Relaxed structures from a DFT study of an N vacancy near the interface of SiO2 on Si3N4

They can include metastable forms and reference structures, such as a clean host or a free molecule. Learned potentials proposed many of the starting structures, and made any amorphous part.

A periodic cell (H11N80O75Si97, charge +1), relaxed in HSE06:
263
Lattice="11.3 0 0 0 11.3 0 0.0291 0.0511 25.4063" pbc="T T T"
Si 0.975 7.936 0.014
Si 6.798 8.647 0.237
O 6.251 10.18 0.186
O 8.966 5.853 0.345
N 1.745 6.481 0.371
Si 3.135 9.735 0.357
N 10.652 7.859 0.476
O 10.373 10.503 0.576
Si 9.553 2.277 0.801
O 4.934 5.947 0.826
N 4.113 8.374 0.845
N 1.568 9.285 0.954
Si 1.076 1.996 1.125
O 11.01 2.93 1.058
Si 6.056 4.826 1.143
N 3.704 11.148 1.138
Si 5.444 10.918 1.338
N 8.229 3.122 1.405
Si 3.414 3.809 1.354
Si 9.954 6.561 1.394
N 6.2 1.046 1.722
O 2.488 2.518 1.717
N 5.024 3.523 1.787
N 6.598 7.996 1.824
N 9.186 0.923 2
N 11.162 5.483 2.003
Si 1.471 6.119 1.979
Si 10.504 11.16 2.054
Si 7.682 1.637 2.188
N 0.597 0.863 2.323
N 2.651 4.949 2.351
Si 4.997 8.401 2.388
N 7.021 5.324 2.51
Si 1.285 9.167 2.648
Si 5.434 2.176 2.804
H 10.106 9.015 2.844
N 5.125 10.042 2.842
Si 7.941 3.945 2.893
N 9.121 7.065 2.855
Si 3.688 11.012 2.924
Si 7.371 6.987 2.983
N 1.427 7.541 3.096
N 10.696 9.78 3.208
H 3.751 6.714 3.443
N 6.996 2.58 3.532
Si 10.942 4.644 3.486
N 2.291 10.193 3.564
N 4.217 1.254 3.666
N 4.455 7.4 3.673
H 9.777 1.6 3.821
N 0.832 3.436 3.787
N 9.378 4.037 3.844
Si 0.7 1.714 3.929
Si 2.344 4.243 3.877
N 10.461 1.347 4.529
Si 9.691 6.8 4.5
N 11.18 5.999 4.625
N 6.901 7.48 4.608
N 2.459 5.681 4.727
Si 1.355 6.897 4.742
N 1.9 1.107 5.01
N 3.38 3.501 5.011
Si 5.32 7.155 5.149
Si 3.481 1.843 5.15
H 7.727 2.309 5.2
Si 10.09 9.792 5.15
Si 1.879 10.675 5.189
N 9.479 8.237 5.391
N 8.637 5.879 5.512
Si 9.102 4.263 5.561
N 0.354 10.136 5.776
Si 9.725 1.178 6.028
N 8.372 2.52 5.994
Si 3.351 4.989 5.955
N 4.942 5.588 5.967
N 8.973 10.916 5.964
Si 7.939 7.455 6.091
N 1.845 7.699 6.195
N 3.109 10.12 6.225
H 5.6 10.635 6.275
H 11.117 4.766 6.398
N 4.992 8.208 6.495
N 10.378 4.111 6.63
N 4.24 1.511 6.654
Si 3.341 8.487 6.77
Si 4.365 11.095 6.898
N 7.522 8.999 7.24
N 2.263 5.172 7.324
N 10.73 0.885 7.372
Si 5.907 5.273 7.376
N 7.011 6.598 7.37
Si 0.299 10.589 7.469
Si 8.068 10.585 7.472
Si 7.54 2.385 7.597
N 6.2 3.498 7.554
Si 1.819 6.803 7.708
N 6.938 0.737 7.825
Si 6.216 8.088 7.8
N 1.697 0.212 8.018
Si 4.761 2.54 8.023
Si 10.336 3.746 8.289
N 3.178 7.639 8.3
Si 0.668 1.484 8.437
N 0.669 3.138 8.388
N 9.022 2.632 8.481
Si 2.037 4.098 8.62
N 4.309 10.835 8.614
N 3.37 3.134 8.822
N 4.964 5.498 8.787
N 0.541 7.122 8.83
N 8.976 10.848 8.962
Si 5.78 0.323 9.144
Si 0.427 8.843 9.204
Si 9.532 1.193 9.35
Si 2.699 11.013 9.334
Si 4.32 6.958 9.406
N 5.596 8.125 9.427
N 10.28 4.921 9.512
N 5.188 1.828 9.61
H 5.333 4.949 9.556
H 9.361 5.198 9.828
N 11.166 1.054 9.896
N 1.913 9.59 9.861
N 1.757 4.965 10.08
Si 0.281 5.873 10.107
N 6.541 10.555 10.187
Si 3.662 2.313 10.345
N 2.473 1.042 10.549
Si 8.166 10.961 10.51
N 8.546 1.343 10.727
N 11.036 8.828 10.795
Si 5.88 9.103 10.799
H 8.908 7.241 10.857
N 3.926 6.471 11.015
Si 0.728 0.824 11.332
Si 2.949 5.041 11.319
Si 1.325 9.244 11.426
N 3.7 3.488 11.644
N 11.215 6.373 11.739
Si 10.06 7.689 11.656
O 7.063 8.686 11.866
N 4.505 9.166 11.879
N 8.764 10.649 12.12
N 1.088 10.694 12.245
Si 9.128 1.079 12.296
Si 3.83 7.626 12.295
N 2.112 8.018 12.367
N 10.823 1.555 12.492
O 2.216 5.411 12.729
O 5.623 4.727 12.927
Si 1.18 6.653 12.887
Si 7.476 9.895 12.924
N 6.142 11.035 12.929
Si 4.544 3.519 13.209
N 9.665 8.191 13.25
Si 4.67 10.239 13.269
O 8.069 1.63 13.42
O 5.435 2.219 13.494
H 10.196 9.023 13.488
O 3.354 11.162 13.498
N 4.706 7.051 13.731
Si 6.565 1.135 13.816
Si 1.799 10.773 13.781
Si 6.053 5.952 13.896
O 7.508 6.731 13.857
Si 0.09 1.847 14.068
O 1.1 3.096 14.209
O 3.573 3.68 14.539
O 0.877 6.928 14.467
Si 8.467 7.933 14.46
O 0.969 0.581 14.564
N 7.618 9.432 14.58
O 1.614 9.451 14.654
N 4.91 9.552 14.851
O 10.178 1.997 15.103
Si 4.569 7.929 15.219
O 6.496 0.543 15.342
O 6.224 5.167 15.313
Si 2.222 3.281 15.383
Si 1.584 8.046 15.433
Si 6.351 10.213 15.563
O 3.099 7.638 15.805
O 9.162 7.77 15.908
O 2.411 1.878 16.224
O 5.681 7.414 16.308
O 1.567 4.382 16.431
Si 10.21 1.962 16.712
Si 6.373 5.982 16.698
O 10.577 5.861 16.823
O 0.86 8.276 16.853
O 0.076 0.99 17.247
O 8.735 1.551 17.158
Si 9.341 6.82 17.205
O 6.192 10.032 17.18
O 10.538 3.399 17.312
Si 0.221 4.661 17.34
O 7.874 6.114 17.295
Si 1.681 0.918 17.364
O 1.956 10.599 17.501
O 5.522 5.152 17.752
Si 1.219 9.265 18.099
O 4.683 2.825 18.42
Si 7.976 1.803 18.547
O 7.287 3.268 18.617
O 9.671 7.529 18.643
Si 5.837 10.796 18.573
O 4.382 0.189 18.727
O 6.832 0.725 18.719
O 2.259 1.603 18.715
Si 5.815 3.934 18.754
O 11.098 9.693 18.761
O 0.544 4.959 18.883
Si 3.818 1.657 19.135
O 2.079 8.401 19.202
Si 9.971 8.846 19.559
O 9.051 1.495 19.708
O 8.544 9.56 19.777
O 6.02 9.833 19.874
O 5.722 4.641 20.198
O 3.771 6.534 20.231
Si 0.678 4.924 20.484
Si 2.444 7.447 20.478
O 3.864 2.078 20.698
O 1.779 3.782 20.78
Si 7.331 9.828 20.828
O 1.233 6.415 20.87
Si 4.781 5.591 21.097
O 10.554 8.762 21.097
Si 8.925 0.979 21.232
O 10.594 4.519 21.292
Si 3.079 3.207 21.541
O 7.63 11.305 21.477
O 10.203 0.076 21.633
O 2.795 8.405 21.757
O 8.894 2.387 22.036
O 3.951 4.505 21.977
O 5.699 6.533 22.012
O 7.197 8.703 21.996
Si 10.804 9.983 22.164
O 1.087 10.268 22.38
Si 9.965 3.535 22.455
O 2.592 2.444 22.864
Si 6.724 7.413 22.877
O 11.197 2.68 23.046
Si 2.124 9.191 22.985
O 7.987 6.482 23.306
O 10.148 9.57 23.591
Si 1.327 2.922 23.713
O 9.217 4.303 23.677
O 1.381 4.599 23.809
O 1.196 8.161 23.837
O 3.608 6.534 24.037
O 3.126 9.816 24.118
Si 8.24 5.341 24.435
N 6.02 7.82 24.398
Si 2.483 5.488 24.61
H 9.447 1.794 24.855
O 1.386 1.876 24.964
O 6.851 4.756 25.087
Si 9.889 9.258 25.141
O 3.306 4.226 25.219
Si 4.633 7.177 25.153
O 8.364 8.873 25.297

A periodic cell (H11N80O75Si97, charge +1), relaxed in HSE06:
263
Lattice="11.3 0 0 0 11.3 0 0.0291 0.0511 25.4063" pbc="T T T"
O 6.261 10.118 0.144
Si 6.832 8.601 0.217
O 8.972 5.852 0.337
N 1.765 6.448 0.336
Si 3.179 9.705 0.309
N 10.688 7.84 0.429
O 10.454 10.55 0.361
Si 9.604 2.2 0.718
O 4.977 5.887 0.772
N 4.154 8.333 0.794
N 1.642 9.246 0.89
O 11.042 2.911 0.979
Si 1.117 1.994 1.075
Si 6.092 4.744 1.051
N 3.738 11.108 1.118
N 8.254 3.034 1.285
Si 3.446 3.797 1.32
Si 5.468 10.867 1.298
Si 9.981 6.568 1.366
N 6.233 0.985 1.652
O 2.52 2.515 1.693
N 5.055 3.468 1.716
N 6.585 7.933 1.805
N 9.244 0.838 1.902
Si 10.598 11.088 1.909
N 11.179 5.479 1.988
Si 1.499 6.105 1.951
Si 7.738 1.55 2.096
N 0.645 0.855 2.248
N 2.691 4.938 2.332
Si 4.985 8.371 2.346
N 7.075 5.226 2.405
Si 1.281 9.165 2.585
Si 5.482 2.121 2.731
Si 8.002 3.843 2.785
N 9.093 7.047 2.847
N 5.165 10 2.816
Si 7.34 6.865 2.888
H 10.262 8.994 2.881
N 10.954 9.736 2.899
Si 3.723 10.978 2.909
N 1.448 7.512 3.059
N 7.039 2.514 3.422
Si 10.955 4.576 3.427
H 3.581 6.812 3.395
N 4.354 7.412 3.637
N 2.347 10.144 3.554
N 4.272 1.228 3.654
N 0.852 3.394 3.741
N 9.469 3.805 3.705
Si 2.352 4.21 3.836
Si 0.698 1.665 3.854
H 9.681 1.532 4.116
Si 9.597 6.655 4.454
N 6.761 7.267 4.54
N 10.518 1.231 4.586
N 11.117 5.992 4.624
N 2.372 5.635 4.724
Si 1.31 6.895 4.695
N 1.929 1.095 4.949
N 3.383 3.489 4.994
Si 3.501 1.83 5.127
Si 5.164 7.115 5.108
H 7.368 2.449 5.226
N 8.472 5.478 5.152
Si 1.882 10.669 5.151
Si 9.063 3.92 5.429
N 9.112 7.823 5.669
Si 10.415 0.228 5.908
Si 7.7 6.719 5.872
N 0.362 10.282 5.856
N 8.04 2.683 5.964
Si 3.253 4.949 5.955
N 4.825 5.606 6.019
N 1.837 7.694 6.166
Si 8.52 9.226 6.196
N 8.852 10.832 6.204
H 10.914 4.875 6.289
N 3.08 10.147 6.281
H 5.547 10.681 6.423
N 4.995 8.223 6.463
N 10.257 4.162 6.582
N 4.191 1.543 6.702
Si 3.319 8.51 6.754
Si 4.292 11.145 7.007
N 2.222 5.166 7.354
Si 5.753 5.253 7.442
N 6.949 6.563 7.372
N 10.77 0.662 7.495
N 7.422 9.274 7.474
Si 7.501 2.501 7.572
Si 0.532 10.5 7.587
N 6.088 3.553 7.68
Si 1.806 6.805 7.696
Si 6.18 8.119 7.782
Si 7.984 10.919 7.797
N 6.844 0.901 7.967
Si 4.69 2.561 8.107
N 1.779 0.253 8.199
Si 10.309 3.753 8.209
N 0.621 3.103 8.307
N 3.154 7.685 8.283
Si 0.615 1.446 8.486
N 9 2.654 8.478
Si 1.96 4.074 8.638
N 4.301 10.878 8.725
N 3.294 3.133 8.897
N 4.874 5.56 8.852
N 0.572 7.117 8.872
N 8.947 11.018 9.183
Si 5.714 0.417 9.271
Si 0.547 8.812 9.286
Si 4.263 7.035 9.44
N 5.59 8.169 9.428
Si 9.487 1.368 9.536
N 10.27 4.926 9.46
Si 2.728 11.049 9.517
H 5.245 5.011 9.619
N 5.12 1.897 9.734
H 9.343 5.188 9.766
N 11.143 1.197 10.01
N 1.989 9.586 10.006
N 1.701 4.924 10.117
Si 0.249 5.857 10.122
N 6.514 10.642 10.276
Si 3.599 2.363 10.446
N 2.465 1.066 10.726
Si 8.101 11.131 10.682
H 8.902 7.29 10.835
N 11.053 8.854 10.825
Si 5.872 9.153 10.831
N 8.495 1.52 10.909
N 3.846 6.533 11.033
Si 2.898 5.072 11.348
Si 0.697 0.891 11.435
Si 1.3 9.287 11.531
N 3.668 3.547 11.715
N 11.182 6.389 11.748
Si 10.047 7.721 11.655
O 7.069 8.756 11.889
N 4.498 9.192 11.916
N 8.733 10.76 12.242
Si 3.796 7.66 12.336
N 1.008 10.734 12.335
Si 9.104 1.185 12.462
N 2.083 8.055 12.462
N 10.801 1.624 12.607
O 2.175 5.446 12.759
O 5.638 4.75 12.927
Si 1.133 6.675 12.921
Si 7.452 9.94 12.993
N 6.112 11.072 13.008
N 9.64 8.246 13.239
Si 4.541 3.57 13.261
Si 4.64 10.258 13.324
H 10.168 9.082 13.47
O 8.039 1.682 13.603
O 5.403 2.25 13.563
O 3.306 11.151 13.562
N 4.7 7.061 13.741
O 7.509 6.762 13.829
Si 6.521 1.164 13.925
Si 6.062 5.979 13.892
Si 1.744 10.795 13.863
Si 0.116 1.918 14.158
O 1.191 3.111 14.215
O 0.8 6.932 14.497
Si 8.464 7.949 14.463
O 3.608 3.762 14.614
N 7.595 9.435 14.63
O 0.935 0.612 14.657
O 1.53 9.469 14.718
N 4.883 9.547 14.891
O 10.24 2.183 15.205
Si 4.538 7.92 15.237
O 6.256 5.19 15.3
O 6.433 0.536 15.433
Si 2.26 3.309 15.435
Si 1.534 8.04 15.455
Si 6.32 10.197 15.618
O 3.056 7.623 15.781
O 9.177 7.742 15.89
O 2.443 1.893 16.256
O 5.637 7.401 16.331
O 1.55 4.379 16.473
Si 6.359 5.981 16.702
Si 10.245 2 16.807
O 10.53 5.799 16.825
O 0.846 8.244 16.891
O 8.759 1.549 17.17
Si 9.331 6.806 17.201
O 6.184 9.979 17.226
O 0.098 0.981 17.267
O 7.848 6.138 17.314
Si 1.702 0.909 17.378
Si 0.225 4.671 17.408
O 10.588 3.376 17.536
O 1.974 10.586 17.491
O 5.509 5.113 17.72
Si 1.225 9.264 18.108
O 4.696 2.789 18.384
Si 7.982 1.783 18.555
O 7.292 3.247 18.605
O 9.679 7.535 18.618
Si 5.844 10.769 18.608
O 4.389 0.16 18.749
O 6.842 0.7 18.713
O 2.275 1.577 18.738
Si 5.817 3.905 18.731
O 11.101 9.714 18.739
O 0.597 5.09 18.907
Si 3.84 1.638 19.135
O 2.087 8.404 19.207
Si 9.981 8.85 19.532
O 9.057 1.476 19.711
O 8.558 9.565 19.771
O 6.033 9.822 19.914
O 5.73 4.625 20.166
O 3.811 6.547 20.208
Si 0.731 4.956 20.506
Si 2.487 7.46 20.482
O 3.921 2.091 20.682
O 1.826 3.791 20.741
Si 7.361 9.823 20.845
O 1.299 6.428 20.936
O 10.593 8.735 21.046
Si 4.815 5.594 21.071
Si 8.952 0.966 21.24
O 10.644 4.522 21.287
Si 3.123 3.218 21.516
O 7.651 11.302 21.492
O 10.221 0.045 21.621
O 2.862 8.438 21.732
O 8.938 2.383 22.029
O 3.983 4.519 21.96
O 5.759 6.521 21.971
O 7.253 8.688 22
Si 10.82 9.941 22.133
Si 10.024 3.52 22.441
O 1.095 10.249 22.372
O 2.645 2.438 22.827
Si 6.785 7.381 22.853
O 11.258 2.646 22.995
Si 2.164 9.194 22.962
O 8.053 6.451 23.265
O 10.114 9.449 23.503
Si 1.377 2.906 23.676
O 9.305 4.291 23.677
O 1.413 4.585 23.754
O 1.251 8.137 23.799
O 3.642 6.51 23.999
O 3.184 9.821 24.072
Si 8.296 5.317 24.404
N 6.08 7.761 24.375
Si 2.506 5.472 24.57
H 9.533 1.733 24.763
O 1.458 1.864 24.922
O 6.893 4.71 25
Si 4.677 7.13 25.114
Si 9.925 9.242 25.083
O 3.317 4.207 25.184
Si 1.046 7.969 25.382
O 8.408 8.861 25.352

A periodic cell (H11N80O75Si97, net moment 1 μB), relaxed in HSE06:
263
Lattice="11.3 0 0 0 11.3 0 0.0291 0.0511 25.4063" pbc="T T T"
Si 6.838 8.611 0.24
O 6.264 10.128 0.159
O 8.986 5.873 0.345
N 1.763 6.463 0.349
Si 3.187 9.715 0.325
N 10.689 7.859 0.442
O 10.457 10.573 0.375
Si 9.602 2.216 0.734
O 4.984 5.89 0.773
N 4.158 8.341 0.805
N 1.646 9.263 0.898
O 11.043 2.929 0.972
Si 1.117 2.016 1.095
Si 6.105 4.754 1.066
N 3.746 11.122 1.125
N 8.256 3.052 1.304
Si 3.45 3.817 1.339
Si 5.474 10.877 1.317
Si 9.977 6.592 1.397
N 6.24 0.997 1.663
O 2.521 2.536 1.709
N 5.059 3.48 1.722
N 6.59 7.938 1.817
N 9.245 0.855 1.907
Si 10.6 11.112 1.931
N 11.178 5.501 2.007
Si 1.496 6.124 1.969
Si 7.742 1.565 2.119
N 0.643 0.882 2.264
N 2.692 4.959 2.344
N 7.082 5.241 2.414
Si 4.991 8.375 2.365
Si 1.284 9.184 2.598
Si 5.485 2.133 2.743
Si 8.007 3.861 2.809
N 5.162 10.008 2.824
Si 7.349 6.878 2.92
N 9.097 7.072 2.862
H 10.259 9.021 2.915
N 10.96 9.755 2.905
Si 3.724 10.992 2.922
N 1.458 7.533 3.068
N 7.038 2.531 3.435
H 3.587 6.804 3.381
Si 10.939 4.629 3.469
N 4.354 7.405 3.636
N 2.345 10.168 3.561
N 4.278 1.242 3.659
N 9.46 3.84 3.734
N 0.835 3.429 3.754
Si 2.34 4.231 3.85
Si 0.69 1.696 3.881
H 9.684 1.63 4.216
Si 9.599 6.767 4.513
N 10.525 1.247 4.614
N 11.111 6.045 4.639
N 6.751 7.235 4.554
N 2.369 5.653 4.739
Si 1.31 6.919 4.711
N 1.936 1.121 4.952
N 3.378 3.505 4.993
Si 3.506 1.848 5.134
Si 5.164 7.098 5.113
H 7.378 2.492 5.236
N 8.514 5.547 5.209
Si 1.879 10.696 5.164
Si 9.062 3.982 5.463
N 9.075 7.95 5.667
Si 8.144 9.41 5.709
Si 10.382 0.228 5.932
Si 7.752 6.808 5.92
N 0.367 10.313 5.865
N 8.045 2.734 5.974
Si 3.257 4.958 5.965
N 4.83 5.593 6.027
N 1.829 7.711 6.181
N 8.841 10.892 6.205
H 10.912 4.924 6.326
N 3.081 10.162 6.279
N 4.966 8.215 6.442
H 5.544 10.713 6.367
N 10.286 4.175 6.597
N 4.198 1.563 6.705
Si 3.313 8.523 6.751
Si 4.306 11.157 6.992
N 7.332 9.329 7.325
N 2.224 5.173 7.365
Si 5.776 5.265 7.446
N 6.94 6.59 7.386
N 10.774 0.665 7.531
Si 7.524 2.486 7.58
Si 0.531 10.499 7.591
N 6.112 3.559 7.701
Si 1.811 6.814 7.705
Si 6.181 8.166 7.748
Si 8.021 10.848 7.742
N 6.886 0.886 7.979
Si 4.717 2.569 8.111
N 1.802 0.244 8.191
Si 10.329 3.741 8.218
N 0.644 3.097 8.329
N 3.157 7.696 8.288
Si 0.65 1.439 8.492
N 9.031 2.634 8.469
Si 1.979 4.077 8.646
N 4.327 10.879 8.711
N 3.317 3.142 8.905
N 4.879 5.563 8.854
N 0.585 7.121 8.891
N 8.96 10.947 9.166
Si 5.752 0.414 9.251
Si 0.555 8.82 9.288
Si 4.281 7.045 9.43
N 5.597 8.185 9.418
Si 9.529 1.295 9.467
N 10.29 4.918 9.471
Si 2.757 11.044 9.504
H 5.247 5.013 9.62
N 5.138 1.888 9.733
H 9.36 5.232 9.716
N 11.174 1.158 10.007
N 2.007 9.591 10.011
N 1.717 4.925 10.129
Si 0.265 5.856 10.127
N 6.52 10.648 10.294
Si 3.624 2.358 10.441
N 2.491 1.062 10.726
Si 8.125 11.106 10.655
H 8.924 7.291 10.844
N 11.075 8.856 10.839
Si 5.882 9.156 10.819
N 8.542 1.486 10.862
N 3.867 6.54 11.035
Si 2.921 5.077 11.346
Si 0.727 0.882 11.428
Si 1.323 9.288 11.532
N 3.689 3.548 11.717
Si 10.071 7.722 11.66
N 11.203 6.388 11.759
O 7.07 8.748 11.894
N 4.511 9.198 11.922
N 8.747 10.749 12.232
Si 3.814 7.665 12.335
N 1.033 10.732 12.344
Si 9.125 1.175 12.42
N 2.103 8.059 12.476
N 10.822 1.617 12.6
O 2.203 5.45 12.765
O 5.656 4.755 12.938
Si 1.156 6.676 12.924
Si 7.463 9.942 12.98
N 6.125 11.076 13.014
N 9.666 8.245 13.249
Si 4.557 3.572 13.257
Si 4.655 10.263 13.322
H 10.169 9.101 13.459
O 8.06 1.689 13.563
O 5.423 2.258 13.572
O 3.325 11.16 13.579
N 4.721 7.069 13.749
O 7.53 6.763 13.847
Si 6.549 1.172 13.91
Si 6.079 5.986 13.899
Si 1.764 10.798 13.867
Si 0.124 1.911 14.149
O 1.19 3.115 14.225
O 0.829 6.93 14.506
Si 8.483 7.96 14.464
O 3.619 3.76 14.613
N 7.613 9.443 14.625
O 0.954 0.616 14.664
O 1.551 9.477 14.734
N 4.902 9.559 14.897
O 10.247 2.168 15.201
Si 4.561 7.932 15.24
O 6.267 5.198 15.312
O 6.473 0.553 15.427
Si 2.27 3.313 15.431
Si 1.558 8.044 15.458
Si 6.345 10.214 15.608
O 3.081 7.634 15.793
O 9.188 7.758 15.902
O 2.457 1.902 16.264
O 5.657 7.414 16.342
O 1.567 4.387 16.476
Si 6.376 5.993 16.708
Si 10.258 2.004 16.801
O 10.548 5.815 16.831
O 0.868 8.247 16.898
O 8.774 1.558 17.18
Si 9.346 6.819 17.207
O 6.21 10.002 17.222
O 0.112 0.991 17.278
O 7.866 6.145 17.322
Si 1.716 0.918 17.381
Si 0.24 4.679 17.405
O 10.597 3.388 17.519
O 1.987 10.595 17.501
O 5.527 5.128 17.733
Si 1.242 9.268 18.112
O 4.713 2.804 18.399
Si 8 1.797 18.564
O 7.31 3.261 18.616
O 9.693 7.543 18.628
Si 5.864 10.784 18.605
O 4.408 0.174 18.749
O 6.857 0.718 18.726
O 2.291 1.585 18.743
Si 5.834 3.921 18.742
O 11.117 9.717 18.747
O 0.605 5.086 18.91
Si 3.855 1.649 19.142
O 2.103 8.413 19.216
Si 9.997 8.858 19.544
O 9.074 1.49 19.721
O 8.573 9.574 19.778
O 6.051 9.834 19.911
O 5.748 4.639 20.177
O 3.821 6.554 20.219
Si 0.742 4.96 20.51
Si 2.497 7.468 20.492
O 3.93 2.097 20.692
O 1.843 3.8 20.743
O 1.306 6.435 20.934
Si 7.374 9.832 20.851
Si 4.829 5.605 21.084
O 10.605 8.745 21.059
Si 8.968 0.977 21.25
O 10.656 4.526 21.291
Si 3.133 3.225 21.527
O 7.665 11.312 21.495
O 10.235 0.054 21.625
O 2.867 8.443 21.744
O 8.953 2.393 22.039
O 3.999 4.523 21.967
O 5.769 6.535 21.981
O 7.259 8.699 22.004
Si 10.832 9.951 22.15
O 1.109 10.257 22.378
Si 10.037 3.533 22.457
O 2.651 2.449 22.836
Si 6.793 7.395 22.872
O 11.272 2.661 23.007
Si 2.172 9.2 22.98
O 8.062 6.465 23.273
O 10.125 9.469 23.518
Si 1.39 2.923 23.697
O 9.313 4.311 23.68
O 1.425 4.603 23.754
O 1.253 8.148 23.81
O 3.646 6.522 24.011
O 3.193 9.828 24.082
Si 8.307 5.336 24.422
N 6.086 7.775 24.387
Si 2.507 5.49 24.59
H 9.519 1.759 24.776
O 1.472 1.885 24.94
O 6.904 4.724 25.007
Si 4.683 7.142 25.128
Si 9.93 9.263 25.104
O 3.312 4.219 25.2
O 8.409 8.879 25.347
Si 1.046 7.986 25.399
